Relaxed surfaces of SnPb3Ge4Te8 (R3m)

Miller indices refer to the conventional cell with roughly a = 8.7 Å, c = 22.1 Å. A slab's termination, or an adsorbate's site, needn't be the most stable one. Unless it was free, the lattice is the bulk crystal's, which may come from another functional.

A (01-12) slab (8 Ge, 6 Pb, 2 Sn and 16 Te atoms), relaxed in r2SCAN+rVV10 with the first 16 atoms held:
32
Lattice="8.7038 0 0 0 8.9259 0 0 0 23.9849" pbc="T T F"
Ge 0 0.197 10.3
Ge 4.352 0.237 10.334
Te 2.209 2.518 10.337
Te 6.495 2.518 10.337
Sn 4.352 4.62 10.272
Pb 0 4.697 10.322
Te 2.179 7.25 10.545
Te 6.525 7.25 10.545
Pb 2.178 2.573 13.44
Pb 6.526 2.573 13.44
Ge 2.181 7.046 13.441
Ge 6.523 7.046 13.441
Te 0 0.364 13.5
Te 4.352 0.36 13.451
Te 0 5.14 13.666
Te 4.352 5.13 13.656
Te 0 4.73 7.228
Te 4.352 4.72 7.293
Te 0 0.544 7.448
Te 4.352 0.545 7.439
Pb 2.172 6.863 7.467
Pb 6.532 6.863 7.467
Ge 2.181 2.357 7.576
Ge 6.523 2.357 7.576
Ge 0 4.748 16.409
Ge 4.352 4.727 16.394
Te 2.145 7.127 16.384
Te 6.559 7.127 16.384
Sn 0 0.207 16.451
Pb 4.352 0.293 16.503
Te 2.181 2.923 16.558
Te 6.523 2.923 16.558

A (11-20) slab (12 Ge, 9 Pb, 3 Sn and 24 Te atoms), relaxed in r2SCAN+rVV10 with the first 24 atoms held:
48
Lattice="8.9259 0 0 0.4387 12.4594 0 0 0 27.486" pbc="T T F"
Te 2.518 6.252 11.534
Te 6.762 0.023 11.6
Te 2.567 0.231 11.57
Ge 2.364 3.127 11.572
Pb 6.817 3.125 11.569
Te 7.25 6.46 11.564
Pb 2.573 9.355 11.565
Ge 7.046 9.357 11.562
Ge 4.481 0.019 13.743
Te 4.604 3.136 13.743
Te 0.448 3.342 13.743
Pb 4.697 6.237 13.743
Ge 9.123 6.215 13.743
Te 0.364 9.415 13.743
Te 5.14 9.582 13.743
Sn 9.303 12.417 13.743
Te 6.762 0.023 15.886
Te 2.567 0.231 15.916
Ge 2.364 3.127 15.914
Pb 6.817 3.125 15.917
Te 7.25 6.46 15.922
Pb 2.573 9.355 15.921
Ge 7.046 9.357 15.924
Te 2.518 6.252 15.952
Te 2.578 0.256 7.311
Te 2.543 6.281 7.256
Pb 2.725 9.305 7.425
Ge 2.528 2.997 7.62
Te 0.403 9.447 9.335
Pb 0.277 0.02 9.428
Te 4.628 3.176 9.353
Te 0.471 3.391 9.422
Sn 4.604 6.145 9.352
Ge 0.716 6.208 9.38
Te 5.057 9.579 9.375
Ge 4.792 12.383 9.414
Pb 0.277 0.02 18.058
Te 4.628 3.176 18.133
Te 0.471 3.391 18.064
Sn 4.604 6.145 18.134
Ge 0.716 6.208 18.106
Te 5.057 9.579 18.111
Ge 4.792 12.383 18.072
Te 0.403 9.447 18.151
Ge 2.528 2.997 19.866
Pb 2.725 9.305 20.061
Te 2.578 0.256 20.175
Te 2.543 6.281 20.23

A (01-12) slab (8 Ge, 6 Pb, 2 Sn and 16 Te atoms), relaxed in r2SCAN+rVV10 with the first 16 atoms held:
32
Lattice="8.7038 0 0 0 8.9259 0 0 0 24.0438" pbc="T T F"
Ge 2.171 2.803 10.379
Ge 6.533 2.803 10.379
Te 0 5.043 10.388
Te 4.352 5.046 10.437
Pb 2.174 7.256 10.377
Pb 6.53 7.256 10.377
Te 0 0.887 10.594
Te 4.352 0.896 10.604
Sn 4.352 5.059 13.44
Ge 0 0.636 13.467
Ge 4.352 0.676 13.501
Te 2.209 2.957 13.505
Te 6.495 2.957 13.505
Pb 0 5.136 13.489
Te 2.179 7.688 13.713
Te 6.525 7.688 13.713
Te 2.128 7.333 7.296
Te 6.576 7.333 7.296
Pb 4.352 0.509 7.52
Te 2.179 3.086 7.505
Te 6.525 3.086 7.505
Sn 0 0.44 7.567
Ge 0 4.904 7.627
Ge 4.352 4.867 7.664
Te 0 0.739 16.424
Te 4.352 0.733 16.444
Te 4.352 5.489 16.51
Ge 2.187 7.319 16.452
Ge 6.517 7.319 16.452
Pb 2.17 2.838 16.557
Pb 6.534 2.838 16.557
Te 0 5.5 16.615

A (12-32) slab (16 Ge, 12 Pb, 4 Sn and 32 Te atoms), relaxed in r2SCAN+rVV10 with the first 32 atoms held:
64
Lattice="12.4671 0 0 5.7624 14.0705 0 0 0 24.2002" pbc="T T F"
Ge 2.868 4.366 9.99
Pb 9.104 4.354 9.994
Te 12.206 4.396 10.04
Sn 5.807 11.321 9.969
Te 8.808 11.409 9.998
Ge 12.012 11.358 9.981
Te 5.756 4.656 10.087
Te 14.874 11.693 10.09
Pb 6.069 1.564 11.372
Te 9.171 1.579 11.377
Ge 12.29 1.566 11.373
Ge 8.945 8.605 11.379
Pb 15.181 8.597 11.369
Te 5.816 8.658 11.356
Te 2.711 1.872 11.472
Te 11.832 8.895 11.471
Sn 12.197 5.733 12.728
Ge 5.935 5.771 12.74
Ge 15.021 12.849 12.749
Te 2.731 5.822 12.757
Te 8.798 6.105 12.849
Pb 8.79 12.837 12.753
Te 11.892 12.879 12.799
Te 5.442 13.139 12.846
Ge 2.868 3.017 14.138
Pb 9.104 3.01 14.128
Te 12.206 3.071 14.115
Pb 5.755 10.046 14.131
Ge 11.976 10.049 14.132
Te 8.857 10.062 14.136
Te 5.756 3.308 14.23
Te 14.864 10.355 14.231
Te 9.076 3.005 7.268
Te 5.775 10.081 7.305
Te 2.686 3.248 7.408
Te 11.794 10.278 7.405
Sn 6.143 3.029 7.55
Pb 15.201 10.082 7.497
Ge 12.428 2.956 7.679
Ge 9.053 9.997 7.651
Te 6.045 0.292 8.553
Te 15.155 7.271 8.565
Te 12.091 0.434 8.735
Pb 2.978 0.49 8.71
Ge 9.259 0.65 8.732
Te 8.728 7.477 8.717
Pb 12.094 7.488 8.725
Ge 5.897 7.691 8.728
Ge 12.4 0.028 15.442
Te 9.156 0.175 15.498
Te 2.751 0.351 15.542
Ge 9.025 7.035 15.462
Te 5.847 7.219 15.503
Te 11.857 7.364 15.485
Sn 11.935 14.018 15.538
Pb 15.244 7.028 15.569
Ge 6.055 4.72 16.585
Ge 15.186 11.755 16.586
Pb 12.244 4.584 16.729
Te 11.883 11.378 16.748
Pb 8.893 11.62 16.723
Te 2.758 4.281 16.774
Te 8.802 4.652 16.817
Te 5.459 11.723 16.807

A (01-15) slab (12 Ge, 9 Pb, 3 Sn and 24 Te atoms), relaxed in r2SCAN+rVV10 with the first 16 atoms held:
48
Lattice="8.7038 0 0 4.3519 14.5686 0 0 0 24.9041" pbc="T T F"
Te 8.704 10.889 11.027
Te 4.352 10.872 11.073
Te 2.179 3.791 11.346
Te 6.525 3.791 11.346
Ge 8.704 5.59 11.925
Ge 4.352 5.611 11.973
Pb 6.53 12.895 11.963
Pb 10.878 12.895 11.963
Te 6.495 7.671 12.952
Te 10.913 7.671 12.952
Te 4.352 0.545 13.252
Te 8.704 0.549 13.266
Sn 4.352 9.599 13.792
Ge 2.181 2.369 13.877
Ge 6.523 2.369 13.877
Pb 8.704 9.648 13.87
Te 8.704 2.777 7.202
Te 4.352 2.689 7.309
Te 6.516 9.991 7.576
Te 10.891 9.991 7.576
Pb 2.181 4.552 8.236
Pb 6.522 4.552 8.236
Ge 8.704 11.617 8.344
Ge 4.352 11.59 8.366
Te 6.565 14.074 9.161
Te 10.842 14.074 9.161
Te 4.352 6.978 9.503
Te 8.704 6.979 9.475
Sn 4.352 1.376 9.901
Pb 8.704 1.448 9.891
Ge 6.53 8.72 9.988
Ge 10.878 8.72 9.988
Te 4.352 4.429 14.905
Te 8.704 4.416 14.885
Te 6.525 11.944 15.159
Te 10.883 11.944 15.159
Pb 2.177 6.47 15.703
Pb 6.527 6.47 15.703
Ge 4.352 13.813 15.687
Ge 8.704 13.804 15.681
Te 2.144 1.222 16.861
Te 6.559 1.222 16.861
Te 4.352 8.831 17.032
Te 8.704 8.845 17.081
Sn 8.704 3.097 17.506
Ge 6.514 10.546 17.539
Ge 10.894 10.546 17.539
Pb 4.352 3.11 17.605
